Relaxed structures from a DFT study of these cases:
- Mg in place of one Sc atom 0.2 Å below the Al/Sc-terminated Al3Sc(111) surface
- Mg in place of one Sc atom 2.6 Å below the Al/Sc-terminated Al3Sc(111) surface
- Mg in place of one Sc atom 4.9 Å below the Al/Sc-terminated Al3Sc(111) surface

They can include metastable forms, forms that only their symmetry keeps from distorting, and reference structures, such as a clean host or a free molecule. Many lattices were held, and may come from another functional. Learned potentials proposed many of the starting structures, and made any amorphous part.

A slab (54 Al, 1 Mg and 17 Sc atoms), relaxed in rev-vdW-DF2 with the first 24 atoms held:
72
Lattice="10.0212 0 0 -5.0106 8.6786 0 0 0 25.3" pbc="T T F"
Sc 3.34 0 5.5
Al 8.351 0 5.5
Al 0.835 1.446 5.5
Al 5.846 1.446 5.5
Sc -1.67 2.893 5.5
Al 3.34 2.893 5.5
Al 0.835 4.339 5.5
Al 5.846 4.339 5.5
Al -1.67 5.786 5.5
Sc 3.34 5.786 5.5
Al -4.176 7.232 5.5
Al 0.835 7.232 5.5
Al 1.67 0 7.862
Sc 6.681 0 7.862
Al -0.835 1.446 7.862
Al 4.176 1.446 7.862
Sc 1.67 2.893 7.862
Al 6.681 2.893 7.862
Al -0.835 4.339 7.862
Al 4.175 4.339 7.862
Sc -3.34 5.786 7.862
Al 1.67 5.786 7.862
Al -0.835 7.232 7.862
Al 4.175 7.232 7.862
Sc 0.001 0 10.24
Al 5.017 0.002 10.242
Al 7.516 1.447 10.238
Al 2.503 1.453 10.242
Al 0.005 2.893 10.237
Al 2.506 4.34 10.238
Al 7.514 4.34 10.24
Sc 0 5.787 10.24
Al 5.013 5.784 10.241
Al -2.505 7.232 10.237
Al 2.503 7.236 10.237
Sc 5.011 2.893 10.254
Sc 3.341 0.001 12.618
Al 8.347 0 12.6
Al 0.834 1.436 12.612
Al 5.843 1.446 12.623
Al 3.34 2.891 12.623
Sc 8.346 2.893 12.622
Al 0.836 4.337 12.599
Al 5.839 4.329 12.637
Al -1.669 5.779 12.606
Sc 3.342 5.782 12.622
Al 0.826 7.226 12.612
Al 5.84 7.231 12.606
Sc 1.635 2.889 14.937
Sc -3.32 5.822 14.931
Sc 1.682 8.647 14.937
Al 1.706 0.01 15.015
Al 9.155 1.466 15.015
Al -0.86 4.323 15.015
Al 1.701 5.77 15.015
Al 4.172 7.203 15.016
Al -0.847 7.27 15.015
Al 4.182 1.459 15.108
Al 6.671 2.892 15.118
Al 4.178 4.33 15.117
Sc 10.016 0.002 17.291
Sc 0.002 5.784 17.291
Al 2.493 1.42 17.443
Al -0.019 8.656 17.444
Al 7.538 1.453 17.487
Al -0.021 2.895 17.496
Al -2.468 4.338 17.463
Al 2.497 4.363 17.486
Al 4.989 5.818 17.462
Al 2.515 7.218 17.496
Al -2.495 7.253 17.539
Mg 5.013 2.9 17.887

A slab (54 Al, 1 Mg and 17 Sc atoms), relaxed in rev-vdW-DF2 with the first 24 atoms held:
72
Lattice="10.0212 0 0 -5.0106 8.6786 0 0 0 25.3" pbc="T T F"
Sc 3.34 0 5.5
Al 8.351 0 5.5
Al 0.835 1.446 5.5
Al 5.846 1.446 5.5
Sc -1.67 2.893 5.5
Al 3.34 2.893 5.5
Al 0.835 4.339 5.5
Al 5.846 4.339 5.5
Al -1.67 5.786 5.5
Sc 3.34 5.786 5.5
Al -4.176 7.232 5.5
Al 0.835 7.232 5.5
Al 1.67 0 7.862
Sc 6.681 0 7.862
Al -0.835 1.446 7.862
Al 4.176 1.446 7.862
Sc 1.67 2.893 7.862
Al 6.681 2.893 7.862
Al -0.835 4.339 7.862
Al 4.175 4.339 7.862
Sc -3.34 5.786 7.862
Al 1.67 5.786 7.862
Al -0.835 7.232 7.862
Al 4.175 7.232 7.862
Sc 0 0.003 10.23
Al 7.514 1.447 10.238
Al 2.501 1.45 10.242
Al 0.004 2.895 10.241
Sc 5.009 2.89 10.235
Al 2.507 4.338 10.238
Al 7.512 4.343 10.247
Sc 0.003 5.788 10.23
Al 5.016 5.785 10.247
Al -2.506 7.23 10.247
Al 2.505 7.237 10.241
Al 0.006 8.677 10.242
Sc 3.352 0.022 12.613
Al 0.832 1.433 12.617
Al 5.844 1.455 12.615
Al 3.349 2.896 12.615
Sc 8.357 2.876 12.617
Al 0.824 4.34 12.608
Al 5.851 4.349 12.643
Al -1.688 5.785 12.631
Sc 3.322 5.783 12.617
Al -4.168 7.217 12.631
Al 0.824 7.223 12.617
Al 3.346 8.669 12.608
Sc 1.669 2.885 14.944
Sc 1.664 8.674 14.944
Al 4.152 1.406 15.028
Al 9.166 1.469 15.018
Al 6.701 2.886 15.015
Al -0.857 4.316 15.024
Al 4.159 4.354 15.015
Al 1.699 5.779 15.018
Al -0.848 7.244 15.011
Al 4.165 7.202 15.024
Al -3.324 8.674 15.011
Mg 6.678 5.783 15.152
Sc 10.013 0.004 17.299
Sc 4.997 2.87 17.299
Sc 0.007 5.781 17.299
Al 2.499 1.433 17.499
Al 7.51 1.447 17.519
Al -0.01 2.891 17.49
Al 2.508 4.335 17.519
Al 2.509 7.222 17.492
Al -0.008 8.667 17.498
Al 7.524 4.3 17.565
Al 4.972 5.773 17.566
Al -2.488 7.262 17.602

A slab (54 Al, 1 Mg and 17 Sc atoms), relaxed in rev-vdW-DF2 with the first 24 atoms held:
72
Lattice="10.0212 0 0 -5.0106 8.6786 0 0 0 25.3" pbc="T T F"
Sc 3.34 0 5.5
Al 8.351 0 5.5
Al 0.835 1.446 5.5
Al 5.846 1.446 5.5
Sc -1.67 2.893 5.5
Al 3.34 2.893 5.5
Al 0.835 4.339 5.5
Al 5.846 4.339 5.5
Al -1.67 5.786 5.5
Sc 3.34 5.786 5.5
Al -4.176 7.232 5.5
Al 0.835 7.232 5.5
Al 1.67 0 7.862
Sc 6.681 0 7.862
Al -0.835 1.446 7.862
Al 4.176 1.446 7.862
Sc 1.67 2.893 7.862
Al 6.681 2.893 7.862
Al -0.835 4.339 7.862
Al 4.175 4.339 7.862
Sc -3.34 5.786 7.862
Al 1.67 5.786 7.862
Al -0.835 7.232 7.862
Al 4.175 7.232 7.862
Al 5.005 0.001 10.25
Sc 10.008 0 10.237
Al 2.509 1.442 10.25
Al 7.512 1.45 10.244
Al 0.003 2.888 10.246
Sc 5.02 2.909 10.234
Al -2.505 4.345 10.245
Al 2.511 4.337 10.244
Sc 0.008 5.774 10.237
Al 5.016 5.788 10.245
Al -2.503 7.235 10.248
Al 2.5 7.232 10.246
Al 0.837 1.439 12.621
Al 5.846 1.44 12.613
Al 3.336 2.888 12.613
Sc 8.351 2.892 12.629
Al 0.831 4.339 12.613
Al 5.84 4.328 12.617
Al -1.669 5.78 12.618
Sc 3.341 5.784 12.629
Al 0.829 7.229 12.621
Al 5.842 7.229 12.618
Al 3.344 8.674 12.613
Mg -1.671 8.674 12.658
Al 4.16 1.419 15.046
Al 9.172 1.466 15.032
Sc 1.662 2.899 14.955
Al 6.703 2.883 15.025
Al -0.857 4.309 15.039
Al 4.158 4.352 15.025
Al 1.696 5.782 15.032
Sc 6.666 5.757 14.953
Al -0.851 7.24 15.032
Al 4.162 7.197 15.039
Al -3.324 8.668 15.031
Sc 1.681 8.673 14.954
Sc 5.015 2.897 17.321
Sc 0.003 5.773 17.326
Sc 5.001 8.674 17.326
Al 2.512 1.434 17.493
Al 7.525 1.466 17.546
Al -0.017 2.886 17.511
Al -2.492 4.322 17.502
Al 2.52 4.355 17.546
Al 4.992 5.788 17.502
Al -2.5 7.237 17.536
Al 2.511 7.212 17.511
Al -0.011 8.677 17.492
